Relaxed structures: Cmce P(010) on I4/mmm CaO2(001)

5 cells of P(010) on 7 of CaO2(001), with [100] along [100]; the film is strained by +2.2% and −0.4% in the plane and +0.2% along its normal. The learned potential PET-MAD placed the film on the substrate, for up to three pairs of terminations. DFT then relaxed up to 6 Å on each side of the interface, with the rest of the substrate held and the rest of the film rigid, and the same atoms of each slab alone.

The interface (Ca42O84P100), relaxed in r2SCAN+rVV10:
226
Lattice="3.2731 0 0 0 22.9119 0 0 0 57.6" pbc="T T F"
O 3.271 3.264 6.635
O 3.271 6.537 6.635
O 3.271 9.81 6.635
O 3.271 13.084 6.635
O 3.271 16.357 6.635
O 3.271 19.63 6.635
O 3.271 22.903 6.635
Ca 1.634 1.629 7.458
Ca 1.634 4.902 7.458
Ca 1.634 8.175 7.458
Ca 1.634 11.449 7.458
Ca 1.634 14.722 7.458
Ca 1.634 17.995 7.458
Ca 1.634 21.268 7.458
O 0 3.267 8.144
O 0 6.54 8.144
O 0 9.813 8.144
O 0 13.086 8.144
O 0 16.36 8.144
O 0 19.633 8.144
O 0 22.906 8.144
O 1.622 1.641 9.997
O 1.622 4.914 9.997
O 1.622 8.188 9.997
O 1.622 11.461 9.997
O 1.622 14.734 9.997
O 1.622 18.007 9.997
O 1.622 21.28 9.997
Ca 3.264 0.001 10.759
Ca 3.264 3.274 10.759
Ca 3.264 6.547 10.759
Ca 3.264 9.82 10.759
Ca 3.264 13.093 10.759
Ca 3.264 16.366 10.759
Ca 3.264 19.64 10.759
O 1.637 1.637 11.495
O 1.637 4.91 11.495
O 1.637 8.183 11.495
O 1.637 11.456 11.495
O 1.637 14.729 11.495
O 1.637 18.002 11.495
O 1.637 21.275 11.495
O 0 0 13.308
O 0 3.273 13.308
O 0 6.546 13.308
O 0 9.819 13.308
O 0 13.092 13.308
O 0 16.366 13.308
O 0 19.639 13.308
Ca 1.637 1.637 14.06
Ca 1.637 4.91 14.06
Ca 1.637 8.183 14.06
Ca 1.637 11.456 14.06
Ca 1.637 14.729 14.06
Ca 1.637 18.002 14.06
Ca 1.637 21.275 14.06
O 0 0 14.811
O 0 3.273 14.811
O 0 6.546 14.811
O 0 9.819 14.811
O 0 13.092 14.811
O 0 16.366 14.811
O 0 19.639 14.811
O 1.637 1.637 16.625
O 1.637 4.91 16.625
O 1.637 8.183 16.625
O 1.637 11.456 16.625
O 1.637 14.729 16.625
O 1.637 18.002 16.625
O 1.637 21.275 16.625
Ca 0 0 17.377
Ca 0 3.273 17.377
Ca 0 6.546 17.377
Ca 0 9.819 17.377
Ca 0 13.092 17.377
Ca 0 16.366 17.377
Ca 0 19.639 17.377
O 1.637 1.637 18.128
O 1.637 4.91 18.128
O 1.637 8.183 18.128
O 1.637 11.456 18.128
O 1.637 14.729 18.128
O 1.637 18.002 18.128
O 1.637 21.275 18.128
O 0 0 19.942
O 0 3.273 19.942
O 0 6.546 19.942
O 0 9.819 19.942
O 0 13.092 19.942
O 0 16.366 19.942
O 0 19.639 19.942
Ca 1.64 1.615 20.642
Ca 1.647 8.161 20.632
Ca 1.651 11.431 20.702
Ca 1.65 14.697 20.69
Ca 1.654 17.977 20.68
Ca 1.65 21.252 20.687
Ca 1.642 4.872 20.933
O 0.006 3.165 21.429
O 0.012 6.554 21.424
O 0.034 9.797 21.43
O 0.026 13.053 21.433
O 0.033 16.314 21.429
O 0.033 19.574 21.43
O 0.021 22.826 21.428
O 1.614 8.254 23.224
O 1.621 17.991 23.241
O 1.646 1.6 23.255
O 1.645 11.496 23.281
O 1.65 14.7 23.254
O 1.628 21.263 23.264
O 1.638 4.913 23.424
Ca 0.006 6.504 23.755
Ca 0 0.011 23.932
Ca 3.273 3.317 23.853
Ca 3.268 9.794 23.946
Ca 0.003 16.355 23.899
Ca 0.003 19.623 23.927
Ca 0.003 13.09 23.982
O 1.681 8.095 24.715
O 1.67 17.976 24.745
O 1.622 1.607 24.766
O 1.631 11.399 24.788
O 1.631 14.747 24.762
O 1.658 21.235 24.769
O 3.184 4.106 26.189
P 1.514 6.726 27.328
P 1.528 1.797 27.441
P 3.167 3.29 27.446
P 3.152 8.204 27.472
P 1.515 11.16 27.588
P 3.152 12.636 27.556
P 1.514 15.744 27.599
P 3.151 17.221 27.589
P 1.517 20.293 27.568
P 3.155 21.772 27.554
P 3.155 4.322 29.425
P 1.518 5.793 29.385
P 1.524 1.179 29.615
P 3.152 8.867 29.629
P 1.516 10.353 29.689
P 3.152 13.449 29.66
P 1.515 14.928 29.692
P 3.152 18.038 29.688
P 1.516 19.52 29.68
P 3.159 22.596 29.653
P 3.156 2.068 32.873
P 1.52 3.539 32.882
P 3.156 6.65 32.873
P 1.52 8.122 32.882
P 3.156 11.233 32.873
P 1.52 12.704 32.882
P 3.156 15.815 32.873
P 1.52 17.286 32.882
P 3.156 20.397 32.873
P 1.52 21.869 32.882
P 3.156 1.247 34.971
P 1.519 4.36 34.98
P 3.156 5.83 34.971
P 1.519 8.942 34.98
P 3.156 10.412 34.971
P 1.519 13.524 34.98
P 3.156 14.995 34.971
P 1.519 18.107 34.98
P 3.156 19.577 34.971
P 1.519 22.689 34.98
P 1.52 2.068 38.217
P 3.156 3.539 38.225
P 1.52 6.65 38.217
P 3.156 8.122 38.225
P 1.52 11.233 38.217
P 3.156 12.704 38.225
P 1.52 15.815 38.217
P 3.156 17.286 38.225
P 1.52 20.397 38.217
P 3.156 21.869 38.225
P 1.52 1.247 40.315
P 3.155 4.36 40.324
P 1.52 5.83 40.315
P 3.155 8.942 40.324
P 1.52 10.412 40.315
P 3.155 13.524 40.324
P 1.52 14.995 40.315
P 3.155 18.107 40.324
P 1.52 19.577 40.315
P 3.155 22.689 40.324
P 3.156 2.068 43.56
P 1.52 3.539 43.568
P 3.156 6.65 43.56
P 1.52 8.122 43.568
P 3.156 11.233 43.56
P 1.52 12.704 43.568
P 3.156 15.815 43.56
P 1.52 17.286 43.568
P 3.156 20.397 43.56
P 1.52 21.869 43.568
P 3.156 1.247 45.658
P 1.519 4.36 45.667
P 3.156 5.83 45.658
P 1.519 8.942 45.667
P 3.156 10.412 45.658
P 1.519 13.524 45.667
P 3.156 14.995 45.658
P 1.519 18.107 45.667
P 3.156 19.577 45.658
P 1.519 22.689 45.667
P 1.511 2.101 48.883
P 3.148 3.567 48.888
P 1.511 6.683 48.883
P 3.148 8.149 48.888
P 1.511 11.266 48.883
P 3.148 12.732 48.888
P 1.511 15.848 48.883
P 3.148 17.314 48.888
P 1.511 20.43 48.883
P 3.148 21.896 48.888
P 1.51 1.274 50.96
P 3.148 4.397 50.968
P 1.51 5.857 50.96
P 3.148 8.979 50.968
P 1.51 10.439 50.96
P 3.148 13.562 50.968
P 1.51 15.021 50.96
P 3.148 18.144 50.968
P 1.51 19.604 50.96
P 3.148 22.726 50.968

The strained slab of Cmce P(010) alone (P100), relaxed in r2SCAN+rVV10:
100
Lattice="3.2731 0 0 0 22.9119 0 0 0 38.4" pbc="T T F"
P 1.516 2.19 7.467
P 3.153 3.665 7.472
P 1.517 6.773 7.47
P 3.154 8.249 7.475
P 1.517 11.357 7.471
P 3.153 12.832 7.475
P 1.514 15.938 7.468
P 3.15 17.414 7.474
P 1.513 20.52 7.467
P 3.15 21.995 7.472
P 1.516 1.377 9.569
P 3.15 4.477 9.577
P 1.513 5.959 9.572
P 3.155 9.061 9.58
P 1.518 10.544 9.574
P 3.15 13.643 9.58
P 1.514 15.126 9.573
P 3.149 18.225 9.578
P 1.513 19.708 9.57
P 3.152 22.807 9.577
P 3.16 2.106 12.809
P 1.524 3.577 12.818
P 3.16 6.688 12.809
P 1.524 8.16 12.818
P 3.16 11.271 12.809
P 1.524 12.742 12.818
P 3.16 15.853 12.809
P 1.524 17.324 12.818
P 3.16 20.436 12.809
P 1.524 21.907 12.818
P 3.16 1.286 14.907
P 1.523 4.398 14.916
P 3.16 5.868 14.907
P 1.523 8.98 14.916
P 3.16 10.45 14.907
P 1.523 13.562 14.916
P 3.16 15.033 14.907
P 1.523 18.145 14.916
P 3.16 19.615 14.907
P 1.523 22.727 14.916
P 1.523 2.106 18.152
P 3.16 3.577 18.161
P 1.523 6.688 18.152
P 3.16 8.16 18.161
P 1.523 11.271 18.152
P 3.16 12.742 18.161
P 1.523 15.853 18.152
P 3.16 17.324 18.161
P 1.523 20.436 18.152
P 3.16 21.907 18.161
P 1.524 1.286 20.251
P 3.159 4.398 20.26
P 1.524 5.868 20.251
P 3.159 8.98 20.26
P 1.524 10.45 20.251
P 3.159 13.562 20.26
P 1.524 15.033 20.251
P 3.159 18.145 20.26
P 1.524 19.615 20.251
P 3.159 22.727 20.26
P 3.16 2.106 23.496
P 1.524 3.577 23.504
P 3.16 6.688 23.496
P 1.524 8.16 23.504
P 3.16 11.271 23.496
P 1.524 12.742 23.504
P 3.16 15.853 23.496
P 1.524 17.324 23.504
P 3.16 20.436 23.496
P 1.524 21.907 23.504
P 3.16 1.286 25.594
P 1.523 4.398 25.603
P 3.16 5.868 25.594
P 1.523 8.98 25.603
P 3.16 10.45 25.594
P 1.523 13.562 25.603
P 3.16 15.033 25.594
P 1.523 18.145 25.603
P 3.16 19.615 25.594
P 1.523 22.727 25.603
P 1.515 2.139 28.819
P 3.152 3.605 28.824
P 1.515 6.721 28.819
P 3.152 8.188 28.824
P 1.515 11.304 28.819
P 3.152 12.77 28.824
P 1.515 15.886 28.819
P 3.152 17.352 28.824
P 1.515 20.469 28.819
P 3.152 21.935 28.824
P 1.514 1.312 30.896
P 3.152 4.435 30.904
P 1.514 5.895 30.896
P 3.152 9.017 30.904
P 1.514 10.477 30.896
P 3.152 13.6 30.904
P 1.514 15.059 30.896
P 3.152 18.182 30.904
P 1.514 19.642 30.896
P 3.152 22.764 30.904
